Relaxed surfaces of Hg4CdSe5 (I-4m2)

Miller indices refer to the conventional cell with roughly a = 4.3 Å, c = 30.5 Å. A slab's termination, or an adsorbate's site, needn't be the most stable one. Unless it was free, the lattice is the bulk crystal's, which may come from another functional.

A (001) slab (2 Cd, 8 Hg and 10 Se atoms), relaxed in PBEsol with the first 10 atoms held:
20
Lattice="6.1235 0 0 0 6.1235 0 0 0 29.6843" pbc="T T F"
Se 4.593 1.531 11.799
Se 1.531 4.593 11.799
Hg 0 0 13.336
Hg 3.062 3.062 13.336
Se 1.531 1.531 14.871
Se 4.593 4.593 14.871
Hg 3.062 0 16.408
Hg 0 3.062 16.408
Se 4.593 1.531 17.946
Se 1.531 4.593 17.946
Hg 0 0 8.484
Se 1.725 1.726 8.649
Se 4.398 4.398 8.649
Hg 3.062 0 10.239
Hg 0 3.062 10.24
Cd 0 0 19.467
Cd 3.062 3.062 19.467
Se 1.726 1.336 21.026
Se 4.398 4.788 21.026
Hg 0 3.062 21.164

A (100) slab (5 Cd, 20 Hg and 25 Se atoms), relaxed in PBEsol:
50
Lattice="4.33 0 0 0 30.6085 0 0 0 23.0399" pbc="T T F"
Se 0 4.578 7
Se 0 10.725 7
Se 0 16.819 6.976
Se 0 22.912 7.003
Se 0 29.114 7.056
Hg 2.165 3.37 7.744
Hg 2.165 9.517 7.745
Cd 2.165 15.638 7.723
Hg 2.165 21.703 7.75
Hg 2.165 27.907 7.781
Hg 0 5.985 9.208
Hg 0 12.121 9.216
Hg 0 18.174 9.218
Hg 0 24.323 9.208
Cd 0 30.487 9.284
Se 2.165 1.394 9.419
Se 2.165 7.537 9.411
Se 2.165 13.673 9.393
Se 2.165 19.728 9.422
Se 2.165 25.877 9.397
Hg 2.165 3.044 11.52
Se 0 4.579 11.52
Hg 2.165 9.173 11.52
Se 0 10.71 11.52
Cd 2.165 15.231 11.52
Se 0 16.749 11.52
Hg 2.165 21.379 11.52
Se 0 22.915 11.52
Hg 2.165 27.48 11.52
Se 0 29.033 11.52
Se 2.165 1.394 13.621
Se 2.165 7.537 13.629
Se 2.165 13.673 13.647
Se 2.165 19.728 13.618
Se 2.165 25.877 13.643
Hg 0 5.985 13.832
Hg 0 12.121 13.824
Hg 0 18.174 13.822
Hg 0 24.323 13.832
Cd 0 30.487 13.756
Hg 2.165 3.37 15.296
Hg 2.165 9.517 15.295
Cd 2.165 15.638 15.317
Hg 2.165 21.703 15.29
Hg 2.165 27.907 15.259
Se 0 4.578 16.039
Se 0 10.725 16.04
Se 0 22.912 16.037
Se 0 29.114 15.984
Se 0 16.819 16.064

A (116) slab (4 Cd, 16 Hg and 20 Se atoms), relaxed in PBEsol with the first 20 atoms held:
40
Lattice="6.1235 0 0 0 17.8491 0 0 0 26.4627" pbc="T T F"
Se 4.593 8.408 10.875
Hg 3.062 17.307 10.86
Hg 0 6.303 11.397
Se 1.531 15.201 11.381
Se 4.593 4.198 11.919
Cd 3.062 13.122 11.919
Hg 0 2.092 12.44
Se 1.531 11.044 12.457
Hg 3.062 8.937 12.978
Se 4.593 17.837 12.963
Se 1.531 6.832 13.5
Hg 0 15.732 13.485
Hg 3.062 4.728 14.022
Se 4.593 13.625 14.006
Se 1.531 2.622 14.544
Cd 0 11.547 14.544
Hg 3.062 0.517 15.066
Se 4.593 9.468 15.082
Hg 0 7.362 15.603
Se 1.531 16.261 15.588
Se 4.457 2.998 7.612
Hg 0.033 4.602 8.328
Se 4.364 16.694 8.607
Hg 5.68 0.995 8.889
Se 1.718 6.073 9.309
Se 4.356 12.616 9.671
Hg 3.058 3.838 9.766
Cd 5.636 14.825 9.842
Se 1.582 1.633 10.352
Hg 5.616 10.742 10.848
Hg 2.554 13.927 15.615
Se 4.643 5.187 16.11
Cd 2.575 9.844 16.621
Hg 6.12 2.982 16.697
Se 1.294 12.053 16.792
Se 4.78 0.747 17.153
Hg 2.618 5.825 17.574
Se 1.302 7.975 17.855
Hg 3.095 2.217 18.134
Se 1.396 3.822 18.851

A (1 1 10) slab (5 Cd, 20 Hg and 25 Se atoms), relaxed in PBEsol:
50
Lattice="6.1235 0 0 0 21.6467 0 0 0 23.0741" pbc="T T F"
Se 4.611 2.139 7.017
Se 4.617 6.468 7.011
Se 4.625 10.819 7
Se 4.598 15.145 7.018
Se 4.539 19.505 7.075
Hg 5.813 8.643 7.748
Hg 5.826 4.304 7.763
Hg 5.82 12.989 7.765
Hg 5.754 17.34 7.762
Cd 5.803 21.629 7.789
Hg 3.235 2.147 9.239
Hg 3.218 6.474 9.222
Hg 3.189 10.815 9.183
Hg 3.223 15.151 9.246
Cd 3.17 19.461 9.311
Se 1.674 4.307 9.44
Se 1.668 8.642 9.421
Se 1.666 12.987 9.44
Se 1.643 17.306 9.412
Se 1.664 21.632 9.424
Hg 0.022 0.009 11.524
Hg 0.029 4.322 11.542
Se 4.626 6.493 11.537
Hg 0.029 8.663 11.532
Se 4.611 10.822 11.512
Hg 0.022 12.976 11.55
Se 4.646 15.179 11.54
Cd 0.086 17.316 11.537
Se 4.646 19.453 11.534
Se 4.611 2.163 11.562
Se 1.666 -0.002 13.634
Se 1.674 8.678 13.634
Se 1.668 4.344 13.653
Se 1.664 13 13.651
Se 1.643 17.326 13.662
Hg 3.235 10.839 13.835
Cd 3.17 15.171 13.763
Hg 3.223 19.481 13.828
Hg 3.189 2.17 13.891
Hg 3.218 6.511 13.852
Hg 5.813 4.343 15.326
Hg 5.826 8.682 15.311
Cd 5.803 13.003 15.285
Hg 5.754 17.292 15.312
Hg 5.82 21.643 15.309
Se 4.539 15.127 15.999
Se 4.625 2.167 16.074
Se 4.617 6.517 16.063
Se 4.611 10.846 16.057
Se 4.598 19.487 16.056

A (001) slab (2 Cd, 8 Hg and 10 Se atoms), relaxed in PBEsol with the first 10 atoms held:
20
Lattice="6.1235 0 0 0 6.1235 0 0 0 29.6843" pbc="T T F"
Se 4.593 1.531 11.799
Se 1.531 4.593 11.799
Hg 0 0 13.336
Hg 3.062 3.062 13.336
Se 1.531 1.531 14.874
Se 4.593 4.593 14.874
Cd 3.062 0 16.379
Cd 0 3.062 16.379
Se 4.593 1.531 17.884
Se 1.531 4.593 17.884
Hg 0 0 8.492
Se 1.725 1.725 8.652
Se 4.398 4.398 8.652
Hg 3.062 0 10.242
Hg 0 3.062 10.242
Hg 0 0 19.442
Hg 3.062 3.062 19.443
Se 1.725 1.337 21.03
Se 4.399 4.787 21.03
Hg 0 3.062 21.187

A (118) slab (10 Cd, 40 Hg and 50 Se atoms), relaxed in PBEsol with the first 38 atoms held:
100
Lattice="12.247 0 0 3.0617 19.6013 0 0 0 26.3328" pbc="T T F"
Se 4.593 11.73 11.031
Se 10.716 11.73 11.031
Hg 6.123 9.573 11.265
Hg 12.247 9.573 11.265
Se 4.593 7.417 11.5
Se 10.716 7.417 11.5
Hg 6.123 5.262 11.736
Hg 12.247 5.262 11.736
Se 4.593 3.105 11.971
Se 10.716 3.105 11.971
Hg 6.123 0.949 12.206
Hg 12.247 0.949 12.206
Se 7.654 18.394 12.442
Se 13.778 18.394 12.442
Hg 3.062 16.238 12.677
Hg 9.185 16.238 12.677
Se 7.654 14.081 12.912
Se 13.778 14.081 12.912
Cd 3.062 11.949 13.166
Cd 9.185 11.949 13.166
Se 7.654 9.817 13.421
Se 13.778 9.817 13.421
Hg 3.062 7.66 13.655
Hg 9.185 7.66 13.655
Se 1.531 5.504 13.891
Se 7.654 5.504 13.891
Hg 3.062 3.349 14.127
Hg 9.185 3.349 14.127
Se 1.531 1.192 14.362
Se 7.654 1.192 14.362
Hg 6.123 18.637 14.597
Hg 12.247 18.637 14.597
Se 4.593 16.481 14.832
Se 10.716 16.481 14.832
Hg 6.123 14.325 15.068
Hg 12.247 14.325 15.068
Se 4.593 12.168 15.302
Se 10.716 12.168 15.302
Se 11.336 7.241 7.33
Se 10.506 2.441 7.494
Se 4.519 2.486 7.531
Hg 11.262 4.815 7.649
Se 7.543 17.816 7.928
Se 13.72 17.948 7.929
Hg 6.222 3.975 8.442
Hg 5.745 0.342 8.515
Hg 11.949 0.501 8.543
Se 7.492 13.683 8.47
Se 13.628 13.694 8.463
Se 13.566 9.381 8.943
Cd 2.648 15.872 8.93
Hg 9.544 7.843 8.997
Se 7.491 9.355 8.992
Cd 8.806 15.821 8.981
Hg 2.549 11.585 9.4
Hg 8.67 11.607 9.405
Se 1.42 5.028 9.484
Se 7.882 5.28 9.68
Hg 9.267 2.965 9.769
Hg 3.086 3.076 9.758
Hg 2.543 7.344 9.864
Se 7.732 0.748 10.104
Se 1.675 0.77 10.142
Hg 6.216 18.138 10.184
Hg 12.379 18.176 10.165
Se 4.641 16.019 10.549
Se 10.801 16.039 10.577
Cd 6.147 13.847 10.717
Cd 12.29 13.839 10.709
Cd 12.268 10.042 15.615
Cd 6.171 10.071 15.625
Se 10.788 7.85 15.775
Se 4.654 7.89 15.763
Hg 6.215 5.757 16.144
Se 4.739 3.523 16.191
Se 10.788 3.559 16.229
Hg 12.382 5.731 16.173
Hg 8.667 16.572 16.465
Hg 6.152 1.219 16.575
Hg 12.32 1.341 16.557
Se 14.011 18.617 16.648
Hg 2.544 12.252 16.934
Hg 8.677 12.35 16.926
Se 7.535 18.88 16.853
Se 13.62 14.514 17.339
Hg 3.416 16.041 17.333
Cd 2.657 8.01 17.379
Cd 8.8 8.092 17.375
Se 7.436 14.54 17.391
Hg 2.767 3.783 17.789
Hg 8.798 3.96 17.82
Hg 9.29 0.318 17.89
Se 7.51 10.243 17.867
Se 13.613 10.175 17.866
Se 1.487 5.946 18.405
Se 7.529 6.086 18.404
Hg 5.121 19.084 18.683
Se 7.586 1.807 18.801
Se 1.308 1.859 18.837
Se 5.197 16.66 19.007

A (118) slab (10 Cd, 40 Hg and 50 Se atoms), relaxed in PBEsol with the first 38 atoms held:
100
Lattice="12.247 0 0 3.0617 19.6013 0 0 0 26.3328" pbc="T T F"
Se 7.654 14.081 10.992
Se 13.778 14.081 10.992
Cd 3.062 11.949 11.247
Cd 9.185 11.949 11.247
Se 7.654 9.817 11.501
Se 13.778 9.817 11.501
Hg 3.062 7.66 11.736
Hg 9.185 7.66 11.736
Se 1.531 5.504 11.971
Se 7.654 5.504 11.971
Hg 3.062 3.349 12.207
Hg 9.185 3.349 12.207
Se 1.531 1.192 12.442
Se 7.654 1.192 12.442
Hg 6.123 18.637 12.677
Hg 12.247 18.637 12.677
Se 4.593 16.481 12.913
Se 10.716 16.481 12.913
Hg 6.123 14.325 13.148
Hg 12.247 14.325 13.148
Se 4.593 12.168 13.382
Se 10.716 12.168 13.382
Cd 6.123 10.036 13.637
Cd 12.247 10.036 13.637
Se 4.593 7.904 13.892
Se 10.716 7.904 13.892
Hg 6.123 5.747 14.126
Hg 12.247 5.747 14.126
Se 4.593 3.591 14.362
Se 10.716 3.591 14.362
Hg 6.123 1.436 14.597
Hg 12.247 1.436 14.597
Se 7.654 18.88 14.832
Se 13.778 18.88 14.832
Hg 3.062 16.724 15.067
Hg 9.185 16.724 15.067
Se 7.654 14.568 15.303
Se 13.778 14.568 15.303
Se 2.073 9.605 7.286
Se 1.294 4.801 7.498
Se 7.558 4.891 7.537
Hg 2.007 7.188 7.618
Se 7.546 0.596 7.94
Se 1.479 0.732 7.941
Hg 9.271 6.37 8.445
Se 4.475 16.035 8.39
Se 10.594 16.033 8.397
Hg 8.778 2.746 8.51
Hg 2.766 2.889 8.557
Hg 5.728 18.234 8.905
Hg 12.58 10.228 9.003
Se 4.375 11.79 8.955
Se 10.531 11.758 8.987
Hg 11.9 18.182 8.97
Cd 5.647 13.969 9.383
Cd 11.757 13.972 9.38
Se 4.458 7.436 9.466
Se 10.94 7.661 9.683
Hg 12.318 5.342 9.777
Hg 6.126 5.494 9.771
Hg 5.594 9.741 9.864
Se 10.777 3.131 10.099
Se 4.742 3.164 10.148
Hg 6.204 0.914 10.185
Hg 12.363 0.957 10.167
Se 7.71 18.388 10.562
Se 13.878 18.409 10.593
Hg 3.162 16.181 10.659
Hg 9.263 16.197 10.655
Hg 3.128 12.445 15.627
Hg 9.288 12.476 15.64
Se 13.829 10.244 15.737
Se 7.7 10.287 15.722
Cd 3.108 8.112 16.099
Cd 9.211 8.157 16.082
Se 7.774 5.931 16.213
Se 1.572 5.948 16.254
Hg 9.189 3.626 16.548
Hg 11.73 18.977 16.465
Se 1.766 1.415 16.648
Hg 3.134 3.741 16.552
Se 7.528 1.678 16.86
Hg 5.62 14.656 16.945
Hg 11.757 14.765 16.937
Se 4.438 16.914 17.337
Hg 6.486 18.437 17.33
Hg 5.699 10.366 17.365
Hg 11.84 10.461 17.364
Se 10.497 16.946 17.392
Cd 5.767 6.143 17.774
Cd 11.791 6.301 17.807
Hg 12.347 2.711 17.886
Se 4.46 12.575 17.892
Se 10.602 12.655 17.899
Se 4.483 8.3 18.322
Se 10.535 8.441 18.333
Hg 5.111 1.867 18.696
Se 4.351 4.24 18.848
Se 10.627 4.18 18.802
Se 8.26 19.046 19.017

A (101) slab (3 Cd, 12 Hg and 15 Se atoms), relaxed in PBEsol with the first 10 atoms held:
30
Lattice="4.33 0 0 -2.165 15.4566 0 0 0 26.5962" pbc="T T F"
Hg 2.165 8.189 11.477
Se 0 9.709 11.692
Cd 2.165 14.244 12.334
Se 2.165 0.278 12.545
Hg 0 4.842 13.19
Se 2.165 6.364 13.406
Hg 0 10.927 14.051
Se 2.165 12.45 14.267
Hg 2.165 1.497 14.904
Se 0 3.018 15.119
Se 0 10.499 7.221
Hg 2.165 9.236 7.725
Se 2.165 0.967 7.962
Cd 2.165 15.143 8.548
Se 2.165 6.954 9.013
Hg 0 5.57 9.515
Hg 0 11.469 9.711
Se 2.165 13.007 9.99
Hg 2.165 1.873 10.419
Se 0 3.439 10.868
Se 0 8.967 15.82
Hg 2.165 7.383 15.983
Cd 2.165 13.54 16.727
Se 0 15.044 16.743
Hg 0 4.288 17.583
Hg 0 10.72 17.741
Se 2.165 5.738 17.907
Hg 2.165 1.387 18.658
Se 2.165 11.791 18.663
Se 0 2.436 19.517
